Relaxed structures: amorphous Hf80Y12Sr8 oxynitride with 6% N

A learned potential made each cell by melting and quenching, and DFT then relaxed it at 0 K.

A cell of the glass, with its volume free (Hf29N4O61Sr3Y4), relaxed in r2SCAN+rVV10:
101
Lattice="10.9376 0 0 0 10.9376 0 0 0 10.9376" pbc="T T T"
O 5.696 9.64 0.096
O 0.061 0.598 0.179
O 2.872 8.708 0.265
Hf 6.802 2.163 0.444
O 8.312 0.835 0.457
O 6.235 6.615 0.524
O 8.302 8.457 0.64
O 1.497 6.649 0.686
O 7.998 3.881 0.794
Hf 3.967 10.537 0.891
O 0.112 8.888 1.032
Hf 1.557 1.661 1.089
O 10.504 4.973 1.165
Hf 9.954 7.146 1.214
O 2.489 3.666 1.455
O 5.277 3.757 1.526
Hf 6.438 8.489 1.626
Hf 6.774 5.111 1.797
O 1.906 10.471 1.838
O 3.448 1.308 1.987
Hf 1.831 8.296 2.049
Hf 1.385 5.186 2.118
O 6.223 1.504 2.316
O 8.351 6.413 2.297
Sr 9.706 10.929 2.282
O 4.447 9.145 2.41
O 0.305 2.313 2.473
O 2.921 6.506 2.79
O 0.315 7.034 2.824
O 7.319 9.761 2.905
O 5.95 7.126 3.201
Y 4.613 2.698 3.431
O 7 4.601 3.727
Y 2.582 0.044 3.974
Hf 6.719 0.406 3.966
O 8.394 1.499 4.048
O 0.901 4.772 4.079
Hf 4.071 7.516 4.073
O 2.172 8.721 4.079
Hf 7.719 6.718 4.275
O 4.664 0.458 4.426
Hf 0.739 2.748 4.352
O 9.156 8.019 4.445
O 2.704 2.5 4.493
O 0.549 0.686 4.643
Y 10.812 6.653 4.883
Hf 7.985 3.275 4.952
O 6.148 2.516 5.309
O 8.847 5.428 5.387
O 10.028 3.066 5.453
O 4.344 6.161 5.521
O 6.697 10.562 5.82
N 4.08 8.656 5.875
O 7.067 7.264 6.103
O 0.214 9.343 6.33
Sr 8.641 9.434 6.434
Hf 4.739 10.548 6.372
O 1.263 6.768 6.53
Hf 0.512 0.341 6.655
Hf 2.096 8.704 6.723
N 2.576 10.852 6.672
Sr 2.779 4.762 6.927
O 8.054 3.526 7.025
O 1.127 2.478 7.109
Hf 5.3 7.404 7.053
Hf 8.06 5.73 7.41
O 9.584 0.952 7.454
Hf 10.078 2.987 7.495
O 6.003 5.193 7.543
O 9.292 7.425 7.65
Y 6.022 2.884 7.828
O 4.797 0.938 7.971
O 10.087 4.949 8.021
O 5.354 9.356 7.99
Hf 0.188 6.78 8.425
Hf 2.702 1.385 8.505
O 3.759 3.192 8.517
O 4.222 6.766 8.607
O 0.86 0.376 8.715
O 6.887 7.303 8.711
N 1.639 8.324 8.759
O 7.823 10.065 8.934
O 1.617 5.557 9.073
O 7.204 1.542 9.251
Hf 5.984 10.758 9.313
O 7.846 5.085 9.379
O 9.851 2.712 9.549
O 10.091 9.581 9.506
Hf 9.339 0.618 9.625
Hf 5.806 5.721 9.619
Hf 8.516 8.223 9.583
O 5.835 3.683 10
Hf 2.741 6.936 10.033
O 2.922 10.923 10.09
N 9.907 6.698 10.166
Hf 1.085 9.832 10.216
O 2.147 2.422 10.252
Hf 9.5 4.554 10.361
O 3.971 5.395 10.648
O 5.037 1.233 10.784
Hf 3.888 3.433 10.76

A cell of the glass, with its volume free (Hf29N4O61Sr3Y4), relaxed in r2SCAN+rVV10:
101
Lattice="11.0272 0 0 0 11.0272 0 0 0 11.0272" pbc="T T T"
Hf 0.712 5.387 0.01
O 2.17 4.097 0.099
Sr 4.79 3.989 0.212
O 10.166 7.089 0.218
O 1.943 9.237 0.346
O 10.232 10.076 0.305
Hf 3.213 7.639 0.424
Hf 9.12 3.319 0.565
O 7.572 7.656 0.754
Sr 3.056 0.23 1.016
O 4.535 6.262 1.159
O 4.695 9.039 1.387
O 7.345 10.625 1.362
O 9.919 1.638 1.492
O 7.366 2.39 1.543
O 10.714 4.351 1.464
O 1.714 6.609 1.588
O 8.11 4.885 1.667
O 4.956 1.247 2.136
Y 9.198 6.818 2.224
Hf 9.72 10.723 2.185
O 5.245 4.167 2.719
Hf 6.737 0.814 2.909
O 2.424 1.938 2.88
Hf 5.417 6.208 2.898
O 9.096 8.871 2.937
Y 0.278 2.825 2.965
O 2.782 9.977 3.213
O 0.193 0.243 3.349
Hf 7.51 3.772 3.316
O 6.443 7.956 3.379
Hf 4.535 9.069 3.433
Hf 4.244 2.585 3.574
Hf 1.664 6.471 3.558
O 8.467 0.149 3.824
O 10.73 6.838 3.798
O 9.247 3.13 3.859
O 1.595 4.562 3.905
N 3.815 7.054 3.865
O 6.011 10.384 4.138
O 6.349 2.3 4.225
O 7.011 5.498 4.246
Hf 1.971 0.384 4.345
Hf 7.8 9.213 4.452
O 3.878 0.993 4.883
O 0.965 2.187 5.14
O 3.848 3.687 5.245
O 1.596 7.461 5.438
O 4.309 9.223 5.524
Sr 9.923 1.012 5.677
O 9.549 9.17 5.729
Hf 1.82 3.847 5.85
Hf 10.583 7.44 5.863
O 9.239 5.949 5.975
Hf 3.64 7.392 6.007
Hf 5.169 0.029 6.101
O 7.304 8.064 6.068
O 1.381 10.607 6.085
Hf 7.271 6.006 6.234
O 0.484 5.124 6.57
O 7.119 10.961 6.581
O 2.995 5.532 6.703
O 6.535 4.129 6.867
O 5.335 6.563 6.937
Hf 4.551 3.966 7.147
O 5.148 1.849 7.235
O 9.328 3.198 7.234
O 2.65 3.074 7.608
O 2.734 8.132 7.699
Y 8.255 9.443 7.739
O 4.203 10.442 7.749
Hf 2.086 10.104 7.807
O 9.358 0.381 7.919
Y 7.536 2.177 7.866
Hf 9.892 4.935 7.865
N 10.737 7.302 8.003
Hf 1.563 6.413 8.084
O 8.034 5.928 8.193
O 2.35 0.755 8.838
O 4.335 4.925 8.945
O 0.388 9.955 8.945
Hf 4.407 1.019 9.035
O 0.768 4.652 9.023
Hf 5.546 6.513 8.988
O 7.154 8.017 9.257
Hf 1.884 2.83 9.524
O 5.978 2.271 9.595
Hf 9.964 0.515 9.793
O 7.782 10.445 9.862
N 8.549 2.037 10.047
N 1.795 6.966 10.05
O 4.714 7.96 10.046
O 0.257 1.948 10.124
O 9.541 4.8 10.089
Hf 8.274 6.467 10.217
O 6.59 5.478 10.335
Hf 0.376 8.551 10.364
O 5.264 10.858 10.425
O 3.511 2.092 10.491
Hf 6.984 1.074 10.878
Hf 6.388 9.083 10.963

A cell of the glass, with its volume free (Hf29N4O61Sr3Y4), relaxed in r2SCAN+rVV10:
101
Lattice="10.9392 0 0 0 10.9392 0 0 0 10.9392" pbc="T T T"
Hf 5.358 6.47 0.114
Hf 4.862 9.981 0.194
O 8.909 2.851 0.27
N 0.332 7.78 0.414
O 0.536 2.636 0.479
O 4.224 4.793 0.463
O 7.038 10.506 0.656
Sr 0.678 10.239 0.852
O 5.651 8.31 0.999
Y 2.186 3.874 1.107
Hf 2.126 7.098 1.058
O 8.521 8.018 1.07
O 5.992 2.702 1.215
Hf 7.44 4.102 1.543
Hf 10 6.657 1.48
O 6.319 5.964 1.874
O 4.053 10.519 1.899
Hf 10.148 2.749 1.976
O 1.091 5.596 1.998
O 9.404 4.713 2.24
O 2.073 8.798 2.173
Hf 7.937 0.4 2.258
O 10.013 0.709 2.376
O 3.824 6.856 2.383
Hf 7.117 7.999 2.546
O 8.216 2.476 2.773
O 3.529 3.378 2.838
Y 4.429 1.334 3.071
O 0.757 3.269 3.208
Hf 4.593 5.183 3.213
O 10.612 7.104 3.406
Hf 3.651 8.805 3.351
O 8.006 9.692 3.418
O 6.498 4.208 3.548
N 6.486 0.8 3.642
O 8.047 6.879 3.759
O 5.634 8.503 3.812
Hf 0.293 5.323 3.958
O 2.554 5.244 4.231
O 4.286 10.489 4.449
Hf 7.084 2.512 4.55
O 2.351 1.216 4.796
Sr 10.818 1.023 4.91
Hf 2.533 3.263 4.861
O 4.698 2.647 5.036
O 4.9 5.895 5.036
O 2.781 8.18 5.022
Hf 6.336 10.061 4.969
O 9.463 5.037 5.201
Y 7.191 5.756 5.315
O 8.871 2.253 5.502
Sr 9.746 7.99 5.594
O 0.768 3.29 5.781
O 0.847 6.023 5.838
Hf 2.941 6.465 5.997
O 7.268 8.588 6.065
Hf 3.366 0.105 6.216
O 6.846 3.696 6.303
O 6.801 0.919 6.431
O 10.417 10.171 6.483
O 3.219 4.275 6.622
O 5.14 9.969 6.715
Hf 10.555 4.6 6.839
Hf 4.991 3.252 7.015
Hf 8.138 2.273 7.366
O 7.156 6.336 7.409
O 4.265 7.495 7.384
N 4.046 1.476 7.582
Hf 6.164 8.155 7.734
N 2.229 10.384 7.728
O 10 6.239 7.82
O 2.047 6.675 8.048
Hf 5.826 0.297 8.238
O 9.613 1.348 8.302
O 8.946 3.923 8.274
Hf 0.061 10.469 8.313
O 6.476 2.289 8.643
O 0.62 3.897 8.579
O 7.275 9.868 8.622
O 4.856 4.366 8.711
Hf 2.918 8.536 8.716
Y 2.69 4.691 8.868
O 0.811 8.688 8.941
Hf 8.203 5.89 9.107
O 4.855 9.431 9.088
Hf 2.856 0.886 9.28
O 9.109 7.743 9.324
O 0.886 1.153 9.401
Hf 0.193 6.814 9.462
Hf 10.355 2.712 9.672
O 6.61 7.293 9.657
O 4.961 0.898 10.136
O 9.825 10.318 10.117
O 3.168 2.764 10.204
Hf 5.274 3.097 10.315
Hf 8.262 9.214 10.282
O 2.838 10.153 10.422
O 6.844 4.777 10.547
O 1.64 5.59 10.499
O 3.562 7.481 10.466
O 9.707 5.6 10.559

A cell of the glass, with its volume free (Hf27N3O60Sr3Y5), relaxed in r2SCAN+rVV10:
98
Lattice="11.1261 0 0 0 11.1261 0 0 0 11.1261" pbc="T T T"
O 3.336 1.83 0.087
Hf 10.345 3.633 0.106
O 0.689 5.101 0.144
Y 10.884 8.819 0.113
O 4.162 7.528 0.409
O 1.943 9.133 0.359
O 8.392 3.877 0.562
Hf 7.716 1.836 0.817
Hf 6.911 9.783 1.134
O 4.855 10.684 1.115
Sr 4.431 3.973 1.226
O 8.814 8.93 1.334
O 6.228 5.891 1.551
O 0.214 3.331 1.915
O 6.603 3.103 2.037
O 9.626 5.816 1.977
Y 3.673 8.991 2.015
Hf 0.66 5.551 2.135
Sr 2.201 1.141 2.163
O 7.39 0.337 2.311
Hf 7.821 4.84 2.312
O 5.902 8.593 2.33
O 0.313 7.64 2.405
O 2.642 5.42 2.481
O 9.261 1.946 2.806
Hf 9.365 7.819 2.921
O 10.436 9.909 3.242
O 2.22 10.098 3.219
O 4.079 2.122 3.343
O 7.81 6.657 3.472
Hf 5.759 6.934 3.458
O 3.883 7.606 3.742
Hf 8.923 0.066 3.759
Y 6.307 2.068 3.848
Hf 10.801 2.922 3.896
N 0.402 4.937 4.065
Hf 0.88 9.024 4.102
O 7.562 4.066 4.172
O 4.962 5.227 4.237
O 8.182 9.284 4.299
Hf 2.906 5.84 4.45
O 1.382 1.967 4.484
O 10.017 7.537 4.892
O 10.238 0.975 5.066
O 1.558 7.342 5.078
O 7.684 0.938 5.154
Hf 3.444 2.51 5.188
O 6.324 7.153 5.449
O 2.679 4.221 5.55
O 5.354 2.965 5.645
O 9.843 3.643 5.561
Hf 10.441 5.626 5.608
Hf 6.538 4.651 5.833
Hf 8.164 8.061 5.928
O 0.878 9.868 5.963
Hf 0.867 0.763 6.226
O 2.964 0.816 6.192
Hf 8.838 1.98 6.488
O 8.531 6.031 6.547
O 3.443 6.55 6.663
O 3.68 9.086 6.704
O 7.563 3.383 7.033
Hf 5.174 7.814 7.019
Hf 1.852 7.768 7.068
O 6.73 9.071 7.18
O 10.716 1.949 7.348
O 0.229 6.3 7.286
O 5.685 5.505 7.429
O 9.103 8.371 7.713
Hf 3.182 10.72 7.888
O 8.66 0.748 8.137
N 1.428 0.607 8.38
N 2.658 3.93 8.541
Hf 3.976 5.419 8.497
O 1.901 9.15 8.525
Hf 9.261 6.527 8.647
O 4.175 1.232 8.712
Y 7.969 9.91 8.945
O 2.381 6.709 9.013
O 4.849 7.462 8.987
Y 0.86 5.12 9.13
Hf 10.508 0.992 9.178
Sr 7.167 3.923 9.31
O 9.808 4.587 9.318
Hf 2.441 2.172 9.39
O 7.587 6.319 9.636
O 4.2 10.039 9.587
O 10.593 7.24 9.892
O 10.065 10.291 9.883
Hf 3.102 8.397 10.034
O 0.549 2.569 10.07
O 5.046 5.075 10.18
Hf 4.963 0.682 10.564
O 6.808 8.688 10.577
O 7.084 0.107 10.754
O 9.416 1.783 10.795
O 6.087 2.352 10.804
Hf 5.944 6.857 10.75

A cell of the glass, with its volume free (Hf29N4O61Sr3Y4), relaxed in r2SCAN+rVV10:
101
Lattice="11.0009 0 0 0 11.0009 0 0 0 11.0009" pbc="T T T"
Hf 10.376 1.55 0.198
O 3.013 9.227 0.3
O 5.229 2.138 0.509
O 6.672 7.549 0.526
Hf 2.986 5.287 0.56
Hf 4.995 8.796 0.819
O 8.868 0.53 1.043
Hf 6.863 1.02 1.009
O 9.019 5.627 1.139
O 3.101 3.358 1.181
O 5.604 4.973 1.492
O 6.181 10.275 1.494
O 9.726 8.375 1.632
O 1.337 5.177 1.762
Sr 1.083 9.536 1.785
O 10.449 2.692 1.917
O 1.767 1.159 2.088
O 7.04 2.543 2.302
Hf 4.855 3.116 2.406
Hf 1.366 3.216 2.396
O 3.56 5.968 2.606
O 4.914 8.123 2.728
Hf 9.429 6.656 2.787
Sr 8.453 9.887 2.94
O 3.135 9.981 3.03
O 4.777 1.277 3.098
Hf 5.592 6.23 3.13
O 7.458 7.029 3.282
O 0.395 7.172 3.397
Y 8.763 2.855 3.542
O 2.992 3.016 3.746
Hf 2.936 0.835 3.775
Hf 1.98 5.989 3.782
O 9.226 4.976 3.986
O 0.791 4.3 4.103
O 5.411 4.354 4.056
O 0.148 10.064 4.135
O 8.959 0.753 4.391
Hf 4.141 9.05 4.455
O 9.328 8.056 4.618
O 6.705 9.787 4.801
O 1.228 1.493 4.857
O 5.411 7.218 5.05
N 2.548 7.806 4.96
O 7.27 2.623 5.209
Hf 0.379 8.347 5.169
Hf 7.461 7.853 5.339
O 3.444 10.706 5.505
Hf 10.649 0.444 5.613
O 2.676 5.237 5.593
Hf 7.223 0.61 5.713
Hf 1.673 3.331 5.667
Hf 5.378 3.295 5.837
O 10.343 3.043 5.947
O 5.316 1.269 5.988
Hf 9.698 5.068 5.954
O 7.825 5.908 6.121
O 10.994 6.545 6.313
Hf 3.854 6.794 6.398
O 3.436 2.882 6.523
O 0.149 9.691 6.694
O 8.871 0.531 6.921
O 5.063 5.125 6.941
O 7.811 8.536 7.126
N 4.415 8.724 7.275
Hf 4.302 0.063 7.358
O 0.499 1.121 7.498
O 1.129 3.998 7.613
O 6.403 10.785 7.636
O 6.412 3.193 7.681
Hf 7.18 5.053 7.886
N 9.256 4.537 7.985
Hf 10.464 2.828 8.087
O 2.903 6.611 8.147
Y 3.231 4.292 8.302
Hf 6.238 8.711 8.343
Y 0.634 6.332 8.501
Hf 0.638 10.349 8.633
O 2.706 10.45 8.604
Hf 8.247 0.009 8.807
O 4.295 1.686 8.793
O 6.395 6.718 8.811
O 1.165 8.4 9.146
Hf 3.199 8.461 9.268
O 9.471 1.535 9.362
O 9.834 9.848 9.374
Hf 5.805 2.736 9.614
O 9.839 6.568 9.713
O 4.947 9.441 9.806
O 7.412 9.488 9.798
O 7.062 1.218 10.003
O 4.542 4.409 10.031
N 7.282 4.403 9.973
O 1.858 5.191 9.983
O 10.721 3.39 10.213
Hf 9.268 4.791 10.364
O 0.786 0.351 10.537
Hf 5.984 5.862 10.709
Y 8.877 8.223 10.681
O 4.129 6.947 10.806
Sr 3.183 0.756 10.904

A cell of the glass, with its volume free (Hf29N4O61Sr3Y4), relaxed in r2SCAN+rVV10:
101
Lattice="11.0238 0 0 0 11.0238 0 0 0 11.0238" pbc="T T T"
Y 5.857 2.43 0.287
Hf 6.454 10.091 0.253
O 8.279 3.12 0.58
Hf 9.098 7.982 0.704
O 4.89 9.032 0.742
O 1.818 10.581 0.666
Hf 9.462 4.793 0.794
Sr 5.928 6.808 0.912
O 2.12 7.91 0.968
O 3.99 5.459 1.381
Hf 2.009 6.004 1.614
O 7.493 8.893 1.572
O 6.48 0.538 1.651
O 8.28 6.136 1.708
Hf 0.052 10.246 1.784
Hf 9.246 1.817 1.889
O -0.001 5.734 1.855
O 0.205 1.387 2.047
Y 3.405 9.899 2.013
O 9.227 10.844 2.072
O 6.002 3.405 2.408
O 10.13 8.352 2.476
O 9.448 3.806 2.642
O 3.904 0.906 2.683
O 2.418 4.415 3.158
Hf 4.481 4.577 3.297
O 1.373 10.001 3.334
Hf 5.62 1.595 3.388
Hf 7.747 4.681 3.401
O 6.077 5.867 3.41
Y 7.716 10.192 3.413
O 7.943 1.635 3.571
O 1.677 6.884 3.585
Hf 10.362 6.663 3.696
Sr 1.817 1.691 3.867
O 3.763 9.128 4.144
O 4.623 2.842 4.639
Hf 1.848 8.591 4.634
O 6.083 0.209 4.686
N 8.629 6.051 4.661
O 0.026 5.201 5.048
O 4.114 5.538 5.022
O 6.809 8.823 4.991
Hf 2.092 5.161 5.122
O 10.88 8.064 5.134
O 7.729 3.677 5.152
O 8.882 10.774 5.17
O 10.156 2.654 5.64
Y 6.304 6.721 5.611
Hf 5.02 9.784 5.649
Hf 8.384 1.755 5.735
N 2.22 3.305 5.909
O 1.073 0.607 6.199
Hf 9.388 4.685 6.151
O 3.927 0.355 6.479
O 1.954 6.676 6.467
O 4.637 7.978 6.545
O 1.868 9.11 6.611
Hf 8.128 9.626 6.648
Hf 3.934 2.509 6.715
Hf 0.695 2.421 7.009
O 6.022 2.126 7.177
O 7.703 7.775 7.199
Hf 0.141 7.875 7.161
O 6.229 10.063 7.284
O 7.004 5.484 7.375
O 8.363 0.525 7.519
O 8.492 3.22 7.495
O 9.919 6.31 7.624
Hf 2.26 10.865 7.63
O 9.866 9.28 7.787
O 0.114 4.191 7.894
Hf 3.218 7.591 7.928
O 2.463 1.833 8.167
O 4.407 3.908 8.154
Hf 6.545 3.842 8.361
Hf 6.512 0.574 8.514
O 10.571 1.599 8.558
Hf 8.176 6.625 8.747
N 1.189 7.411 8.91
O 3.143 9.361 8.925
O 0.915 10.607 9.137
O 4.102 6.522 9.274
Hf 0.334 5.543 9.36
Hf 9.869 10.752 9.373
O 7.21 2.235 9.518
Hf 9.225 2.811 9.491
O 8.323 4.723 9.53
O 7.789 10.392 9.726
Hf 3.873 4.652 10.067
O 5.372 0.443 10.15
O 5.856 4.485 10.295
O 7.546 7.712 10.282
Hf 1.536 8.976 10.303
O 9.894 6.47 10.446
O 10.727 3.817 10.537
Sr 1.51 1.833 10.696
O 1.904 5.203 10.657
O 9.649 1.172 10.823
O 3.737 2.86 10.93
N 10.477 9.327 10.916
